Relaxed crystal structures

Au3Cd (P63/mmc), relaxed in PBEsol:
{"group": "P6_3/mmc", "cell": {"a": 5.806, "c": 4.787}, "sites": [["Cd", "2c", "1/3", "2/3", 0.25], ["Au", "6h", 0.8336, 0.6672, 0.25]]}

Au4Cd9 (I-43m), no spin, relaxed in r2SCAN:
{"group": "I-43m", "cell": {"a": 10.112}, "sites": [["Au", "8c", 0.1061, 0.1061, 0.1061], ["Au", "8c", 0.8263, 0.8263, 0.8263], ["Cd", "12e", 0.3548, 0, 0], ["Cd", "24g", 0.3037, 0.3037, 0.0464]]}

Au2Cd (Immm), relaxed in PBEsol:
{"group": "Immm", "cell": {"a": 2.988, "b": 8.836, "c": 4.029}, "sites": [["Cd", "2a", 0, 0, 0], ["Au", "4g", 0, 0.3338, 0]]}

Au5Cd (P3112), no spin, relaxed in r2SCAN:
{"group": "P3_112", "cell": {"a": 5.094, "c": 14.312}, "sites": [["Cd", "3a", 0.1103, 0.8897, "1/3"], ["Au", "3a", 0.4439, 0.5561, "1/3"], ["Au", "3a", 0.7774, 0.2226, "1/3"], ["Au", "3b", 0.1109, 0.8891, "5/6"], ["Au", "3b", 0.4445, 0.5555, "5/6"], ["Au", "3b", 0.7781, 0.2219, "5/6"]]}

Au9Cd2 (P-1), relaxed in r2SCAN:
{"group": "P-1", "cell": {"a": 5.093, "b": 5.079, "c": 7.762, "alpha": 89.97, "beta": 96.19, "gamma": 80.49}, "sites": [["Au", "1a", 0, 0, 0], ["Au", "2i", 0.2712, 0.4547, 0.0934], ["Au", "2i", 0.5468, 0.9072, 0.1793], ["Cd", "2i", 0.8166, 0.3639, 0.2735], ["Au", "2i", 0.0908, 0.8187, 0.363], ["Au", "2i", 0.3647, 0.2705, 0.4563]]}
